Relaxed surfaces of La6MoO12 (R-3)

Miller indices refer to the conventional cell with roughly a = 10.3 Å, c = 9.9 Å. A slab's termination, or an adsorbate's site, needn't be the most stable one. Unless it was free, the lattice is the bulk crystal's, which may come from another functional.

A (21-31) slab (24 La, 4 Mo and 48 O atoms), relaxed in r2SCAN:
76
Lattice="6.8041 0 0 2.9476 14.0017 0 0 0 27.8173" pbc="T T F"
O 6.746 8.161 8.086
O 3.209 10.016 8.2
O 6.45 12.311 8.23
O 3.17 6.22 8.386
La 7.682 10.244 8.745
O 0.572 0.453 8.787
O 2.82 1.895 8.785
La 4.559 8.146 8.778
La 4.752 0.007 8.963
La 4.124 4.3 9.13
La 4.255 11.863 9.11
La 7.881 6.522 9.306
O 6.089 2.605 9.354
Mo 1.115 2.077 9.484
O 1.583 3.959 9.683
O 5.634 6.053 9.802
O 8.732 12.107 9.852
O 5.523 10.001 10.009
O 8.479 8.6 10.592
O 4.413 0.185 11.216
O 1.197 1.738 11.252
O 4.219 4.153 11.398
O 4.207 12.189 11.516
O 1.396 6.259 11.849
La 5.438 2.133 12.107
O 3.773 7.671 12.079
La 5.696 6.011 12.188
La 8.732 12.325 12.221
La 5.14 10.125 12.315
La 2.089 3.929 12.377
Mo 2.005 8.141 12.37
La 5.301 13.934 12.62
O 6.819 8.338 12.796
O 2.494 9.901 12.838
O 6.619 3.891 13.071
O 6.594 11.964 13.095
O 3.421 2.026 13.28
O 6.653 0.36 13.489
O 2.116 7.713 14.328
O 5.348 6.048 14.537
O 2.15 4.182 14.746
O 5.123 10.111 14.722
O 9.222 12.174 14.979
O 4.898 13.737 15.021
La 6.415 8.141 15.197
La 6.68 4.144 15.441
Mo 9.711 13.934 15.447
La 6.576 11.95 15.502
La 3.073 2.062 15.629
La 2.985 9.749 15.596
O 4.996 0.402 15.738
La 3.331 5.94 15.711
O 0.569 1.814 15.968
O 7.509 9.886 16.301
O 4.55 3.92 16.419
O 7.573 6.335 16.566
O 4.356 7.889 16.601
O 3.238 13.474 17.225
O 6.194 12.074 17.808
O 3.136 2.02 18.015
O 2.985 9.968 17.965
O 7.186 4.114 18.134
Mo 7.654 5.996 18.334
La 0.888 1.551 18.512
O 2.68 5.468 18.463
La 4.645 3.774 18.687
La 7.461 10.212 18.707
La 4.017 8.067 18.855
O 5.949 6.178 19.032
O 8.197 7.62 19.03
La 7.158 13.929 19.039
La 4.035 11.831 19.072
O 5.599 1.853 19.431
O 5.267 9.764 19.587
O 8.507 12.059 19.618
O 4.971 13.914 19.732

A (0001) slab (24 La, 4 Mo and 48 O atoms), relaxed in r2SCAN:
76
Lattice="10.2937 0 0 5.1469 8.9146 0 0 0 27.6866" pbc="T T F"
O 1.597 0.373 7.956
O 9.172 1.196 7.956
O 4.672 7.345 7.956
O 11.604 4.328 8.252
O 8.239 5.616 8.252
O 11.037 7.886 8.252
La 9.467 3.691 8.742
La 12.657 6.353 8.742
La 8.757 7.785 8.742
Mo 0 0 8.785
La 6.777 0.991 9.128
La 2.616 2.55 9.128
La 6.047 5.374 9.128
O 4.348 0.999 9.518
O 7.255 3.266 9.518
O 3.838 4.65 9.518
O 10.791 1.646 10.002
O 6.324 7.661 10.002
O 13.766 8.522 10.002
O 9.753 4.388 11.121
O 11.911 6.253 11.121
O 9.217 7.189 11.121
O 6.499 1.253 11.463
O 2.983 2.66 11.463
O 5.959 5.001 11.463
La 4.302 0.699 11.985
La 7.537 3.376 11.985
La 3.601 4.84 11.985
Mo 10.294 5.943 12.214
La 11.088 2.279 12.35
La 6.723 7.087 12.35
La 13.07 8.463 12.35
O 2.161 0.36 12.895
O 8.901 1.692 12.895
O 4.378 6.863 12.895
O 11.393 4.747 13.24
O 8.709 5.589 13.24
O 10.78 7.493 13.24
O 4.661 1.422 14.447
O 6.732 3.326 14.447
O 4.047 4.167 14.447
O 11.063 2.052 14.792
O 6.539 7.223 14.792
O 13.279 8.555 14.792
La 2.371 0.452 15.336
La 8.717 1.827 15.336
La 4.353 6.636 15.336
Mo 5.147 2.972 15.473
La 11.839 4.075 15.702
La 7.903 5.538 15.702
La 11.139 8.216 15.702
O 9.482 3.913 16.224
O 12.458 6.255 16.224
O 8.942 7.661 16.224
O 6.224 1.726 16.566
O 3.529 2.662 16.566
O 5.688 4.527 16.566
O 1.674 0.393 17.685
O 9.117 1.254 17.685
O 4.65 7.268 17.685
O 11.602 4.265 18.169
O 8.186 5.649 18.169
O 11.093 7.916 18.169
La 9.394 3.541 18.559
La 12.824 6.365 18.559
La 8.663 7.924 18.559
Mo 0 0 18.901
La 6.684 1.13 18.945
La 2.783 2.562 18.945
La 5.974 5.224 18.945
O 4.403 1.029 19.435
O 7.201 3.299 19.435
O 3.836 4.587 19.435
O 10.769 1.569 19.731
O 6.269 7.719 19.731
O 13.844 8.541 19.731

A (10-10) slab (24 La, 4 Mo and 48 O atoms), relaxed in r2SCAN:
76
Lattice="9.9386 0 0 0 10.2937 0 0 0 27.3708" pbc="T T F"
O 6.934 0.868 7.895
La 6.119 3.446 8.067
O 3.931 3.525 8.056
O 0.89 5.748 8.216
O 5.632 5.748 8.222
La 3.275 5.794 8.608
La 0.267 7.849 8.802
O 2.553 7.965 8.926
O 7.763 8.869 9.06
Mo 6.738 0.06 9.457
O 0.853 2.133 9.613
O 7.355 4.249 9.833
La 9.844 4.267 9.797
O 5.586 1.75 9.856
La 3.151 2.404 9.885
La 6.719 6.669 10.031
O 5.412 9.28 10.154
O 9.156 6.522 10.405
O 2.26 4.615 10.655
O 7.723 0.586 10.918
O 0.704 8.905 10.888
O 4.349 6.222 11
La 3.116 8.663 11.05
O 2.621 0.69 11.349
La 0.244 0.867 11.456
La 6.77 2.851 11.75
O 9.206 3.044 11.841
O 4.347 3.542 11.913
Mo 3.292 5.178 12.258
O 7.182 7.253 12.377
O 2.181 6.699 12.525
La 9.67 7.494 12.504
La 6.47 9.435 12.996
O 4.102 9.423 13.157
O 5.949 1.347 13.437
La 3.531 1.515 13.372
O 2.263 4.038 13.433
O 8.906 9.724 13.601
O 4.345 5.716 13.77
O 1.05 1.109 13.938
O 7.302 3.8 13.934
La 9.72 3.632 13.999
O 9.149 6.018 14.214
La 6.781 6.006 14.375
O 1.132 8.742 14.846
La 3.582 7.947 14.867
O 6.069 8.188 14.994
Mo 0.021 10.263 15.112
O 8.905 1.605 15.458
O 4.045 2.103 15.53
La 6.481 2.296 15.621
La 3.069 4.28 15.915
O 0.692 4.457 16.022
La 0.197 6.777 16.321
O 8.902 9.218 16.371
O 5.528 4.561 16.453
O 2.609 6.536 16.483
O 1.052 0.532 16.716
O 4.096 8.919 16.966
O 7.84 6.16 17.217
La 6.532 8.772 17.34
O 5.897 0.898 17.538
La 0.162 2.743 17.486
O 7.666 3.397 17.515
La 3.407 0.88 17.574
O 2.46 3.014 17.758
Mo 6.514 5.087 17.913
O 5.488 6.571 18.31
O 0.76 7.475 18.445
La 3.046 7.591 18.568
La 0.037 9.646 18.763
O 7.62 9.693 19.149
O 2.423 9.693 19.155
O 9.32 1.622 19.314
La 7.132 1.701 19.304
O 6.317 4.279 19.476

A (3-1-21) slab (24 La, 4 Mo and 48 O atoms), relaxed in r2SCAN:
76
Lattice="6.8041 0 0 -2.9476 14.0017 0 0 0 28.637" pbc="T T F"
La 1.828 13.658 7.928
O 3.895 12.89 8.309
O 5.696 1.535 8.581
La 0.398 9.721 8.56
O 4.966 5.107 8.689
O -0.689 7.603 8.864
O 2.312 9.069 9.217
O 1.408 11.763 9.199
O 3.251 0.372 9.516
La 0.923 0.907 9.548
O 1.995 2.961 9.664
Mo -0.893 6.064 9.814
La 4.227 2.798 9.916
La 3.65 11.077 9.88
O 0.907 5.894 10.123
O -0.85 10.4 10.27
O 5.769 4.393 11.02
La 2.555 7.536 11.047
O 4.96 6.904 11.18
La 0.139 12.571 11.193
O -2.287 12.958 11.186
La 1.283 3.95 11.69
O 3.594 9.591 11.777
O 0.324 1.54 11.9
O 3.481 2.969 12.219
O 2.153 13.677 12.264
La -0.97 9.081 12.423
O 2.556 5.814 12.709
O 1.174 8.262 12.774
O 0.386 11.017 12.911
Mo -2.936 13.966 12.855
La 4.718 4.954 13.068
O -0.971 13.837 13.277
O 0.21 4.578 13.737
La 2.517 10.128 13.783
O 3.773 12.343 14.012
La 3.685 1.485 14.081
O -1.398 7.166 14.247
O 6.237 0.907 14.39
La 1.154 6.588 14.556
O -1.882 9.732 14.625
O 4.629 3.495 14.9
La -0.626 11.947 14.854
O 2.863 8.238 15.36
La 0.121 3.119 15.569
O 1.505 11.058 15.726
Mo 4.827 8.109 15.782
O 2.283 2.259 15.928
O 0.717 13.813 15.863
La 2.862 12.994 16.214
O 1.358 5.104 16.418
O -0.261 8.398 16.373
O 4.515 6.533 16.737
La 3.556 4.123 16.947
O -1.703 12.484 16.86
La 1.753 9.504 17.444
O -0.121 1.169 17.457
O 4.178 9.117 17.451
La 2.284 0.537 17.59
O 5.874 3.68 17.617
O 2.742 11.675 18.366
O 3.932 2.179 18.514
La 0.612 5.275 18.721
Mo 5.732 2.009 18.823
La -1.758 10.998 18.757
O 2.844 5.112 18.973
La 3.916 7.166 19.089
O 1.588 7.701 19.121
O 0.483 10.312 19.438
O -0.421 13.006 19.42
O 5.528 0.47 19.773
O -0.127 2.966 19.948
O -0.857 6.538 20.056
La 1.493 12.354 20.077
O 4.801 9.185 20.328
La 0.063 8.417 20.709

A (10-11) slab (24 La, 4 Mo and 48 O atoms), relaxed in r2SCAN with the first 28 atoms held:
76
Lattice="6.8041 0 0 1.965 13.4655 0 0 0 28.9124" pbc="T T F"
O 1.167 4.433 12.204
O 2.149 11.165 12.204
La 2.308 6.461 12.291
La 3.291 13.194 12.291
La 5.744 4.885 12.88
La 6.726 11.618 12.88
O 5.622 0.621 13.025
O 6.604 7.354 13.025
O 3.572 4.94 13.719
O 4.555 11.673 13.719
La 2.123 3.016 13.944
La 3.106 9.748 13.944
O 6.36 2.956 14.456
O 7.343 9.689 14.456
O 0.896 0.66 14.7
O 1.879 7.393 14.7
Mo 5.822 1.136 14.893
Mo 6.804 7.869 14.893
O 3.943 1.612 15.086
O 4.925 8.345 15.086
O 6.265 6.049 15.329
O 7.248 12.782 15.329
La 3.698 5.99 15.842
La 4.681 12.723 15.842
O 2.249 4.065 16.066
O 3.232 10.798 16.066
O 6.021 1.652 16.76
O 7.004 8.385 16.76
O 7.237 7.428 7.29
O 0.548 0.197 7.392
O 2.882 6.144 8.081
Mo 1.2 6.474 8.471
O 7.86 11.332 8.525
O 7.097 4.928 8.699
O 4.846 0.184 8.826
Mo 8.573 13.039 8.789
La 4.602 4.71 9.181
La 5.493 11.516 9.271
O 3.254 3.047 9.435
O 4.332 9.494 9.385
O 3.168 12.132 9.735
O 1.107 7.372 10.06
La 2.188 9.941 10.203
O 6.862 0.857 10.256
La 1.116 2.985 10.293
La 4.472 1.429 10.852
O 5.654 3.513 10.917
La 5.419 8.215 10.888
O 6.617 10.181 10.941
O 4.361 6.019 11.045
O 5.476 12.765 11.243
O 2.354 1.845 11.965
O 3.351 8.543 11.964
La 6.922 4.112 16.917
La 7.845 10.88 16.925
O 4.705 4.636 17.542
La 3.655 2.453 17.552
La 4.46 9.293 17.577
O 5.607 11.289 17.647
O 2.381 0.528 17.735
O 3.223 7.143 17.809
O 8.052 12.336 18.707
O 1.551 3.102 18.817
O 2.292 9.669 18.822
La 0.305 0.899 18.881
La 1.124 7.66 18.898
O 6.859 5.437 19.155
O 5.623 8.079 19.322
O 4.799 1.545 19.415
La 4.554 6.121 19.398
La 5.732 12.858 19.636
O 3.446 13.07 20.461
La 1.242 4.302 20.577
O 2.481 6.033 20.562
La 2.074 11.262 20.62
O 6.901 11.712 21.218

A (3-1-24) slab (36 La, 6 Mo and 72 O atoms), relaxed in r2SCAN:
114
Lattice="6.8041 0 0 1.965 22.3429 0 0 0 29.137" pbc="T T F"
O 4.62 7.4 7.965
La 1.876 9.838 8.714
O 4.119 15.55 8.736
O 2.576 22.298 8.67
La 4.432 5.352 8.768
O 2.496 4.421 9.042
O 6.567 10.66 9.069
O 1.001 8.023 9.501
La 5.467 8.611 9.614
La 3.081 13.866 9.649
O 2.098 11.777 10.014
O 4.902 0.464 10.069
O 7.621 14.697 10.107
La 3.891 17.107 10.192
Mo 8.628 22.158 10.194
O 7.881 20.473 10.429
O 3.329 9.367 10.486
La 1.137 3.654 10.553
O 4.343 6.689 10.643
O 5.619 4.175 10.71
La 6.733 12.385 10.661
O 8.289 17.368 10.694
La 5.558 20.878 11.141
O 0.167 1.46 11.185
O 4.513 12.783 11.197
O 3.199 21.524 11.385
La 2.24 7.428 11.455
O 2.939 15.353 11.547
Mo 7.648 15.895 11.577
O 5.83 16.345 11.622
O 4.334 18.893 11.646
La 4.658 2.211 11.718
O 1.109 5.455 12.063
O 6.482 8.427 12.067
La 3.104 10.973 12.152
O 2.501 2.938 12.403
La 5.657 6.017 12.421
La 2.128 19.506 12.504
O 3.591 0.273 12.603
O 7.344 11.11 12.628
O 7.152 14.222 12.599
La 4.657 14.37 13.075
O 6.618 19.997 13.065
La 1.4 0.89 13.336
O 3.566 6.336 13.348
O 7.918 16.826 13.252
O 1.863 9.001 13.528
Mo 6.758 9.442 13.62
O 4.896 9.992 13.665
La 5.516 18.007 13.654
O 3.241 12.598 13.837
O 5.675 1.979 13.89
O 2.16 21.36 14.021
La 2.121 4.582 14.097
O 6.313 4.612 14.479
O 3.373 18.777 14.474
La 7.812 12.909 14.556
La 6.779 21.975 14.581
O 6.313 7.929 14.658
O 4.414 16.107 14.663
La 3.701 7.959 15.04
O 5.626 13.524 15.116
O 6.951 10.562 15.247
O 4.546 22.286 15.3
O 0.926 2.549 15.472
Mo 5.868 3.099 15.517
La 2.271 16.877 15.483
O 3.958 3.54 15.608
O 2.255 6.205 15.789
La 4.422 11.651 15.801
O 6.672 18.058 15.885
O 7.973 14.887 16.072
La 3.13 20.514 16.062
O 5.281 1.431 16.509
O 2.23 12.268 16.534
O 7.439 20.661 16.538
La 5.658 15.378 16.633
La 6.969 6.524 16.716
O 3.32 9.603 16.734
La 2.718 1.568 16.985
O 6.143 4.115 17.07
O 4.713 7.086 17.074
La 1.164 10.33 17.419
O 3.453 15.991 17.491
O 1.957 18.539 17.515
Mo 6.942 18.989 17.56
O 4.847 19.531 17.59
La 3.581 5.113 17.682
O 4.587 13.36 17.752
O 3.274 22.101 17.94
O 5.654 11.081 17.952
La 2.228 14.006 17.996
O 7.007 8.367 18.427
O 6.302 17.516 18.443
La 5.893 0.156 18.476
O 1.479 5.852 18.494
La 4.684 8.888 18.584
O 2.492 3.174 18.651
O 6.709 14.411 18.708
Mo 5.963 12.726 18.943
La 3.895 17.777 18.945
O 6.969 20.187 19.03
O 3.723 0.764 19.123
O 7.723 12.078 19.068
La 0.355 3.93 19.523
La 4.706 21.018 19.488
O 4.82 4.518 19.636
O 6.059 1.881 20.068
O 3.326 8.12 20.095
La 3.946 2.703 20.423
La 1.389 7.189 20.369
O 3.667 19.334 20.401
O 5.21 12.586 20.467
O 1.201 5.141 21.172
